Relaxed structures: R-3m Ba3Nb2O8(0001) on I-42d AgAlSe2(103)

4 cells of Ba3Nb2O8(0001) on 2 of AgAlSe2(103), with [1-210] along [010]; the film is strained by +0.8% and −0.5% in the plane and +0.1% along its normal. The learned potential PET-MAD placed the film on the substrate, for up to three pairs of terminations. DFT then relaxed up to 6 Å on each side of the interface, with the rest of the substrate held and the rest of the film rigid, and the same atoms of each slab alone.

The interface (24 Ag, 24 Al, 36 Ba, 24 Nb, 96 O and 48 Se atoms), relaxed in r2SCAN+rVV10:
252
Lattice="5.9761 0 0 0 20.969 0 0 0 53.76" pbc="T T F"
Se 4.338 8.941 6.741
Se 1.35 19.425 6.741
Se 4.698 5.257 7.858
Se 1.71 15.741 7.858
Al 5.397 7.537 8.107
Al 2.409 18.021 8.107
Ag 3.424 9.796 8.942
Ag 0.436 20.281 8.942
Se 4.563 1.524 8.998
Se 1.575 12.009 8.998
Al 5.64 3.574 9.172
Al 2.651 14.059 9.172
Se 1.244 7.983 9.578
Se 4.232 18.468 9.578
Ag 3.106 6.109 9.807
Ag 0.118 16.593 9.807
Se 1.685 3.844 10.299
Se 4.673 14.328 10.299
Al 3.024 1.856 10.763
Al 0.036 12.341 10.763
Se 4.653 10.432 11.183
Se 1.665 20.916 11.183
Al 0.02 8.47 11.551
Al 3.008 18.955 11.551
Se 4.483 6.664 12.037
Se 1.495 17.148 12.037
Ag 0.016 4.475 12.252
Ag 3.004 14.959 12.252
Se 4.264 2.513 12.723
Se 1.276 12.998 12.723
Ag 0 0.531 13.11
Ag 2.988 11.015 13.11
Se 1.494 8.847 13.385
Se 4.482 19.331 13.385
Al 2.988 7.05 13.885
Al 0 17.535 13.885
Se 1.712 5.068 14.272
Se 4.7 15.552 14.272
Al 2.988 3.086 14.66
Al 0 13.57 14.66
Se 1.494 1.289 15.16
Se 4.482 11.774 15.16
Ag 0 9.605 15.435
Ag 2.988 20.09 15.435
Se 4.264 7.623 15.822
Se 1.276 18.107 15.822
Ag 0 5.64 16.209
Ag 2.988 16.125 16.209
Se 4.482 3.472 16.484
Se 1.494 13.956 16.484
Al 0 1.675 16.984
Al 2.988 12.16 16.984
Se 1.712 10.178 17.372
Se 4.7 20.662 17.372
Al 2.988 8.195 17.759
Al 0 18.68 17.759
Se 1.494 6.399 18.26
Se 4.482 16.883 18.26
Ag 2.988 4.23 18.534
Ag 0 14.715 18.534
Se 1.276 2.248 18.921
Se 4.264 12.732 18.921
Ag 2.988 0.265 19.309
Ag 0 10.75 19.309
Se 4.482 8.581 19.583
Se 1.494 19.066 19.583
Al 0.015 6.775 20.066
Al 2.999 17.266 20.067
Se 4.691 4.813 20.485
Se 1.684 15.304 20.476
Al 2.967 13.301 20.844
Al 0.042 2.838 20.897
Se 4.508 1.016 21.309
Se 1.504 11.459 21.351
Ag 3.159 9.36 21.77
Ag 0.208 19.928 21.764
Se 1.273 7.393 22.011
Se 4.233 17.965 21.996
Ag 0.037 15.92 22.525
Se 4.47 13.757 22.624
Se 1.562 3.3 22.709
Ag 3.253 5.4 22.663
Al 3.094 1.459 23.226
Al 0.054 11.968 23.211
Al 5.377 7.916 23.328
Al 2.369 18.427 23.367
Se 4.618 10.072 23.84
Ag 2.276 14.533 23.887
Se 1.631 20.582 23.86
Ag 5.46 4.06 24.279
Se 1.274 16.883 24.639
Se 4.46 6.392 24.765
Se 4.465 1.8 25.061
Se 0.914 12.74 25.212
Ag 2.92 11.895 26.43
Ag 2.467 1.539 26.526
Ba 5.713 20.042 27.211
Ba 2.708 4.953 27.348
Ba 5.672 9.575 27.26
Ba 2.718 15.415 27.373
O 0.678 1.532 27.742
O 2.533 9.908 27.789
O 4.657 12.007 27.754
O 2.835 20.412 27.798
O 0.031 4.519 27.86
O 5.33 15.009 27.943
O 1.222 7.3 27.986
O 4.19 17.814 28.024
O 4.183 7.386 28.124
O 1.221 17.88 28.085
O 3.793 2.633 28.394
O 1.576 13.077 28.372
Nb 5.623 2.87 28.558
Nb 2.642 8.267 28.637
Nb 5.726 13.328 28.555
Nb 2.742 18.768 28.636
O 2.71 5.05 29.822
O 5.542 9.921 29.776
O 2.6 15.526 29.832
O 5.755 20.424 29.769
Ba 5.739 6.321 30.047
Ba 5.671 16.808 30.04
Ba 2.502 1.063 30.125
Ba 2.881 11.558 30.112
O 0.125 2.949 30.342
O 5.266 13.35 30.347
O 2.476 8.55 30.45
O 2.803 19.064 30.454
Nb 2.68 4.684 31.629
Nb 5.68 9.9 31.619
Nb 2.686 15.167 31.635
Nb 5.663 20.384 31.615
O 1.197 0.306 32.251
O 4.168 0.299 32.254
O 2.685 2.918 32.252
O 1.18 5.542 32.254
O 4.185 5.548 32.251
O 5.673 8.16 32.252
O 1.197 10.791 32.251
O 4.168 10.784 32.254
O 2.685 13.402 32.252
O 1.18 16.026 32.254
O 4.185 16.033 32.251
O 5.673 18.644 32.252
Ba 5.674 2.919 32.951
Ba 2.686 8.161 32.951
Ba 5.674 13.403 32.951
Ba 2.686 18.645 32.951
Ba 2.685 1.179 34.346
Ba 5.673 6.421 34.346
Ba 2.685 11.663 34.346
Ba 5.673 16.906 34.346
O 5.673 1.182 35.048
O 1.182 3.8 35.041
O 4.186 3.792 35.042
O 2.684 6.424 35.048
O 1.198 9.035 35.042
O 4.17 9.042 35.041
O 5.673 11.667 35.048
O 1.182 14.284 35.041
O 4.186 14.277 35.042
O 2.684 16.909 35.048
O 1.198 19.519 35.042
O 4.17 19.526 35.041
Nb 2.686 4.676 35.667
Nb 5.674 9.918 35.667
Nb 2.686 15.161 35.667
Nb 5.674 20.403 35.667
O 2.68 1.177 36.91
O 5.668 6.419 36.91
O 2.68 11.661 36.91
O 5.668 16.904 36.91
Ba 5.673 2.924 37.207
Ba 2.684 8.166 37.207
Ba 5.673 13.408 37.207
Ba 2.684 18.651 37.207
O 2.685 4.66 37.507
O 5.673 9.902 37.507
O 2.685 15.144 37.507
O 5.673 20.386 37.507
Nb 2.684 1.17 38.749
Nb 5.672 6.412 38.749
Nb 2.684 11.654 38.749
Nb 5.672 16.896 38.749
O 1.18 2.047 39.373
O 4.185 2.054 39.371
O 5.673 4.665 39.372
O 1.197 7.296 39.371
O 4.168 7.289 39.373
O 2.685 9.907 39.372
O 1.18 12.531 39.373
O 4.185 12.538 39.371
O 5.673 15.149 39.372
O 1.197 17.78 39.371
O 4.168 17.774 39.373
O 2.685 20.392 39.372
Ba 2.686 4.666 40.071
Ba 5.674 9.909 40.071
Ba 2.686 15.151 40.071
Ba 5.674 20.393 40.071
Ba 5.673 2.926 41.466
Ba 2.685 8.169 41.466
Ba 5.673 13.411 41.466
Ba 2.685 18.653 41.466
O 1.182 0.305 42.16
O 4.186 0.297 42.161
O 2.684 2.93 42.168
O 1.198 5.54 42.161
O 4.17 5.547 42.16
O 5.673 8.172 42.168
O 1.182 10.789 42.16
O 4.186 10.782 42.161
O 2.684 13.414 42.168
O 1.198 16.024 42.161
O 4.17 16.032 42.16
O 5.673 18.656 42.168
Nb 2.685 1.183 42.776
Nb 5.673 6.425 42.776
Nb 2.685 11.668 42.776
Nb 5.673 16.91 42.776
O 5.512 2.751 43.997
O 2.524 7.993 43.997
O 5.512 13.235 43.997
O 2.524 18.477 43.997
Ba 2.773 4.715 44.397
Ba 5.761 9.957 44.397
Ba 2.773 15.199 44.397
Ba 5.761 20.441 44.397
O 2.566 1.125 44.618
O 5.554 6.368 44.618
O 2.566 11.61 44.618
O 5.554 16.852 44.618
Nb 5.673 2.887 45.832
Nb 2.685 8.129 45.832
Nb 5.673 13.371 45.832
Nb 2.685 18.613 45.832
O 0.959 4.14 46.332
O 3.947 9.382 46.332
O 0.959 14.624 46.332
O 3.947 19.867 46.332
O 0.118 1.228 46.529
O 4.03 3.394 46.499
O 3.107 6.47 46.529
O 1.042 8.637 46.499
O 0.118 11.713 46.529
O 4.03 13.879 46.499
O 3.107 16.955 46.529
O 1.042 19.121 46.499
Ba 2.733 1.135 47.046
Ba 5.721 6.378 47.046
Ba 2.733 11.62 47.046
Ba 5.721 16.862 47.046

The strained slab of R-3m Ba3Nb2O8(0001) alone (36 Ba, 24 Nb and 96 O atoms), relaxed in r2SCAN+rVV10:
156
Lattice="5.9761 0 0 0 20.969 0 0 0 33.6" pbc="T T F"
Ba 2.679 4.793 7.001
Ba 5.627 9.747 6.962
Ba 2.683 15.266 7.003
Ba 5.623 20.236 6.967
O 4.618 1.624 7.364
O 4.62 12.105 7.358
O 5.272 4.568 7.493
O 1.292 7.085 7.494
O 2.306 9.871 7.496
O 5.271 15.048 7.507
O 1.308 17.564 7.466
O 2.307 20.355 7.503
O 4.237 7.555 7.623
O 4.249 18.05 7.658
O 1.504 2.576 7.777
O 1.504 13.055 7.782
Nb 5.696 2.894 8.153
Nb 2.595 8.189 8.194
Nb 5.695 13.37 8.157
Nb 2.59 18.67 8.197
O 2.602 4.904 9.415
O 5.498 9.922 9.396
O 2.579 15.387 9.416
O 5.481 20.42 9.398
Ba 2.866 1.137 9.618
Ba 5.68 6.381 9.641
Ba 2.864 11.613 9.62
Ba 5.713 16.868 9.642
O 5.318 2.888 9.968
O 2.437 8.272 10.027
O 5.311 13.348 9.971
O 2.367 18.738 10.025
Nb 2.671 4.679 11.244
Nb 5.66 9.909 11.239
Nb 2.671 15.164 11.244
Nb 5.66 20.393 11.239
O 1.182 0.31 11.851
O 4.153 0.304 11.854
O 2.671 2.922 11.852
O 1.165 5.546 11.854
O 4.17 5.553 11.851
O 5.659 8.164 11.852
O 1.182 10.795 11.851
O 4.153 10.788 11.854
O 2.671 13.406 11.852
O 1.165 16.03 11.854
O 4.17 16.037 11.851
O 5.659 18.648 11.852
Ba 5.659 2.923 12.551
Ba 2.671 8.165 12.551
Ba 5.659 13.407 12.551
Ba 2.671 18.65 12.551
Ba 2.67 1.183 13.946
Ba 5.659 6.425 13.946
Ba 2.67 11.668 13.946
Ba 5.659 16.91 13.946
O 5.658 1.186 14.648
O 1.167 3.804 14.64
O 4.171 3.796 14.641
O 2.67 6.428 14.648
O 1.183 9.039 14.641
O 4.155 9.046 14.64
O 5.658 11.671 14.648
O 1.167 14.288 14.64
O 4.171 14.281 14.641
O 2.67 16.913 14.648
O 1.183 19.523 14.641
O 4.155 19.53 14.64
Nb 2.671 4.68 15.267
Nb 5.659 9.922 15.267
Nb 2.671 15.165 15.267
Nb 5.659 20.407 15.267
O 2.665 1.181 16.509
O 5.653 6.423 16.509
O 2.665 11.665 16.509
O 5.653 16.908 16.509
Ba 5.658 2.928 16.807
Ba 2.67 8.17 16.807
Ba 5.658 13.412 16.807
Ba 2.67 18.655 16.807
O 2.67 4.664 17.107
O 5.658 9.906 17.107
O 2.67 15.148 17.107
O 5.658 20.39 17.107
Nb 2.669 1.174 18.349
Nb 5.657 6.416 18.349
Nb 2.669 11.658 18.349
Nb 5.657 16.901 18.349
O 1.165 2.051 18.973
O 4.17 2.058 18.971
O 5.659 4.669 18.972
O 1.182 7.3 18.971
O 4.153 7.293 18.973
O 2.671 9.911 18.972
O 1.165 12.536 18.973
O 4.17 12.542 18.971
O 5.659 15.154 18.972
O 1.182 17.784 18.971
O 4.153 17.778 18.973
O 2.671 20.396 18.972
Ba 2.671 4.67 19.671
Ba 5.659 9.913 19.671
Ba 2.671 15.155 19.671
Ba 5.659 20.397 19.671
Ba 5.659 2.93 21.066
Ba 2.67 8.173 21.066
Ba 5.659 13.415 21.066
Ba 2.67 18.657 21.066
O 1.167 0.309 21.76
O 4.171 0.302 21.761
O 2.67 2.934 21.768
O 1.183 5.544 21.761
O 4.155 5.551 21.76
O 5.658 8.176 21.768
O 1.167 10.794 21.76
O 4.171 10.786 21.761
O 2.67 13.418 21.768
O 1.183 16.028 21.761
O 4.155 16.036 21.76
O 5.658 18.66 21.768
Nb 2.67 1.187 22.376
Nb 5.658 6.429 22.376
Nb 2.67 11.672 22.376
Nb 5.658 16.914 22.376
O 5.497 2.755 23.597
O 2.509 7.997 23.597
O 5.497 13.239 23.597
O 2.509 18.481 23.597
Ba 2.759 4.719 23.997
Ba 5.747 9.961 23.997
Ba 2.759 15.203 23.997
Ba 5.747 20.445 23.997
O 2.551 1.129 24.218
O 5.539 6.372 24.218
O 2.551 11.614 24.218
O 5.539 16.856 24.218
Nb 5.658 2.891 25.432
Nb 2.67 8.133 25.432
Nb 5.658 13.375 25.432
Nb 2.67 18.617 25.432
O 0.944 4.144 25.932
O 3.933 9.386 25.932
O 0.944 14.629 25.932
O 3.933 19.871 25.932
O 0.104 1.232 26.128
O 4.016 3.398 26.099
O 3.092 6.474 26.128
O 1.028 8.641 26.099
O 0.104 11.717 26.128
O 4.016 13.883 26.099
O 3.092 16.959 26.128
O 1.028 19.125 26.099
Ba 2.719 1.139 26.646
Ba 5.707 6.382 26.646
Ba 2.719 11.624 26.646
Ba 5.707 16.866 26.646

The interface (24 Ag, 24 Al, 36 Ba, 24 Nb, 96 O and 48 Se atoms), relaxed in r2SCAN+rVV10:
252
Lattice="5.9761 0 0 0 20.969 0 0 0 53.76" pbc="T T F"
Se 0.95 7.962 6.633
Se 3.938 18.447 6.633
Se 1.466 3.709 7.088
Se 4.454 14.194 7.088
Ag 2.786 9.402 7.42
Ag 5.774 19.886 7.42
Ag 2.403 6.085 7.741
Ag 5.391 16.57 7.741
Se 1.773 0.008 8.504
Al 2.512 2.252 8.452
Se 4.761 10.492 8.504
Al 5.5 12.737 8.452
Al 0.067 8.403 8.736
Al 3.055 18.887 8.736
Ag 0.302 4.455 9.31
Se 4.518 6.587 9.293
Ag 3.29 14.939 9.31
Se 1.53 17.072 9.293
Se 4.3 2.586 9.96
Se 1.312 13.071 9.96
Ag 5.898 0.482 10.371
Ag 2.91 10.967 10.371
Se 1.474 8.781 10.669
Se 4.462 19.266 10.669
Al 3.028 7.006 11.113
Al 0.04 17.491 11.113
Se 1.683 5.048 11.514
Se 4.671 15.533 11.514
Al 2.988 3.086 11.908
Al 0 13.57 11.908
Se 1.494 1.289 12.409
Se 4.482 11.774 12.409
Ag 0 9.605 12.683
Ag 2.988 20.09 12.683
Se 4.264 7.623 13.07
Se 1.276 18.107 13.07
Ag 0 5.64 13.458
Ag 2.988 16.125 13.458
Se 4.482 3.472 13.732
Se 1.494 13.956 13.732
Al 0 1.675 14.233
Al 2.988 12.16 14.233
Se 1.712 10.178 14.62
Se 4.7 20.662 14.62
Al 2.988 8.195 15.008
Al 0 18.68 15.008
Se 1.494 6.399 15.508
Se 4.482 16.883 15.508
Ag 2.988 4.23 15.782
Ag 0 14.715 15.782
Se 1.276 2.248 16.17
Se 4.264 12.732 16.17
Ag 2.988 0.265 16.557
Ag 0 10.75 16.557
Se 4.482 8.581 16.832
Se 1.494 19.066 16.832
Al 0 6.785 17.332
Al 2.988 17.27 17.332
Se 4.7 4.803 17.72
Se 1.712 15.287 17.72
Al 0 2.82 18.107
Al 2.988 13.305 18.107
Se 4.482 1.024 18.607
Se 1.494 11.508 18.607
Ag 2.988 9.34 18.882
Ag 0 19.824 18.882
Se 1.304 7.329 19.274
Se 4.302 17.805 19.27
Ag 3.055 5.365 19.771
Ag 0.098 15.868 19.8
Se 4.499 13.697 19.95
Se 1.476 3.203 19.973
Al 3.007 1.403 20.443
Al 0.033 11.892 20.443
Se 4.694 9.913 20.787
Se 1.711 20.36 20.783
Al 0.068 8.002 21.224
Al 3.084 18.462 21.234
Se 4.683 6.033 21.744
Se 1.743 16.482 21.764
Ag 0.115 3.713 22.261
Ag 3.273 14.251 22.271
Se 1.305 12.418 22.384
Se 4.164 1.869 22.454
Al 2.684 6.332 22.915
Al 5.684 16.737 22.885
Ag 0.565 0.045 23.017
Se 1.57 8.372 23.038
Ag 3.349 10.556 22.982
Se 4.618 18.799 23.026
Al 2.201 2.337 23.725
Al 5.476 12.771 23.889
Se 1.704 4.653 24.193
Se 4.821 15.053 24.258
Se 1.054 1.126 25.236
Se 4.421 11.268 25.168
Ba 0.258 8.912 27.383
Ba 0.315 19.334 27.392
Ba 3.365 3.192 27.467
Ba 3.281 13.714 27.455
O 5.405 6.489 27.739
O 5.939 14.024 27.791
O 5.303 16.985 27.804
O 4.801 0.584 27.949
O 5.962 3.52 27.914
O 3.01 8.694 27.894
O 2.986 19.161 27.897
O 1.869 11.418 27.978
O 1.851 0.917 28.191
O 4.83 11.065 28.247
O 2.248 5.409 28.301
O 2.159 15.964 28.262
Nb 0.429 5.189 28.577
Nb 0.362 15.66 28.564
Nb 3.187 10.341 28.697
Nb 3.271 20.803 28.67
O 0.125 8.605 29.838
O 0.348 19.099 29.837
O 3.433 3.056 29.881
O 3.258 13.58 29.875
Ba 0.184 1.725 30.089
Ba 3.576 6.964 30.064
Ba 0.364 12.242 30.112
Ba 3.496 17.463 30.073
O 5.969 5.187 30.386
O 5.936 15.543 30.378
O 2.915 10.129 30.507
O 3.496 20.546 30.482
Nb 3.348 3.39 31.693
Nb 0.362 8.651 31.674
Nb 3.345 13.877 31.691
Nb 0.357 19.134 31.684
O 1.839 2.527 32.302
O 4.844 2.52 32.3
O 3.344 5.151 32.301
O 1.856 7.762 32.3
O 4.827 7.769 32.302
O 0.356 10.393 32.301
O 1.839 13.011 32.302
O 4.844 13.005 32.3
O 3.344 15.636 32.301
O 1.856 18.247 32.3
O 4.827 18.254 32.302
O 0.356 20.878 32.301
Ba 0.356 5.15 33
Ba 3.344 10.392 33
Ba 0.356 15.634 33
Ba 3.344 20.877 33
Ba 0.356 1.647 34.395
Ba 3.344 6.89 34.395
Ba 0.356 12.132 34.395
Ba 3.344 17.374 34.395
O 3.343 1.644 35.097
O 1.841 4.269 35.089
O 4.845 4.276 35.09
O 0.355 6.886 35.097
O 1.857 9.518 35.09
O 4.829 9.511 35.089
O 3.343 12.129 35.097
O 1.841 14.753 35.089
O 4.845 14.761 35.09
O 0.355 17.371 35.097
O 1.857 20.003 35.09
O 4.829 19.996 35.089
Nb 3.345 3.393 35.715
Nb 0.357 8.635 35.715
Nb 3.345 13.877 35.715
Nb 0.357 19.119 35.715
O 0.351 1.65 36.958
O 3.339 6.892 36.958
O 0.351 12.134 36.958
O 3.339 17.376 36.958
Ba 0.355 5.145 37.256
Ba 3.343 10.387 37.256
Ba 0.355 15.629 37.256
Ba 3.343 20.871 37.256
O 3.343 3.409 37.555
O 0.355 8.651 37.555
O 3.343 13.894 37.555
O 0.355 19.136 37.555
Nb 0.354 1.657 38.798
Nb 3.342 6.899 38.798
Nb 0.354 12.141 38.798
Nb 3.342 17.383 38.798
O 1.856 0.773 39.419
O 4.827 0.779 39.422
O 0.356 3.404 39.421
O 1.839 6.022 39.422
O 4.844 6.015 39.419
O 3.344 8.646 39.421
O 1.856 11.257 39.419
O 4.827 11.264 39.422
O 0.356 13.888 39.421
O 1.839 16.506 39.422
O 4.844 16.5 39.419
O 3.344 19.13 39.421
Ba 3.344 3.402 40.119
Ba 0.356 8.645 40.119
Ba 3.344 13.887 40.119
Ba 0.356 19.129 40.119
Ba 0.356 5.142 41.515
Ba 3.344 10.384 41.515
Ba 0.356 15.627 41.515
Ba 3.344 20.869 41.515
O 1.857 2.529 42.21
O 4.829 2.522 42.209
O 3.343 5.139 42.216
O 1.841 7.764 42.209
O 4.845 7.771 42.21
O 0.355 10.381 42.216
O 1.857 13.013 42.21
O 4.829 13.006 42.209
O 3.343 15.624 42.216
O 1.841 18.248 42.209
O 4.845 18.256 42.21
O 0.355 20.866 42.216
Nb 0.356 1.643 42.825
Nb 3.344 6.886 42.825
Nb 0.356 12.128 42.825
Nb 3.344 17.37 42.825
O 3.183 0.076 44.045
O 0.195 5.318 44.045
O 3.183 10.56 44.045
O 0.195 15.803 44.045
Ba 3.432 3.354 44.446
Ba 0.444 8.596 44.446
Ba 3.432 13.838 44.446
Ba 0.444 19.081 44.446
O 0.236 1.701 44.666
O 3.225 6.943 44.666
O 0.236 12.185 44.666
O 3.225 17.428 44.666
Nb 0.356 5.182 45.881
Nb 3.344 10.424 45.881
Nb 0.356 15.666 45.881
Nb 3.344 20.909 45.881
O 1.618 3.929 46.38
O 4.606 9.171 46.38
O 1.618 14.413 46.38
O 4.606 19.655 46.38
O 4.689 4.674 46.547
O 1.701 9.916 46.547
O 4.689 15.159 46.547
O 1.701 20.401 46.547
O 3.765 1.598 46.577
O 0.777 6.84 46.577
O 3.765 12.083 46.577
O 0.777 17.325 46.577
Ba 0.404 1.691 47.095
Ba 3.392 6.933 47.095
Ba 0.404 12.175 47.095
Ba 3.392 17.418 47.095
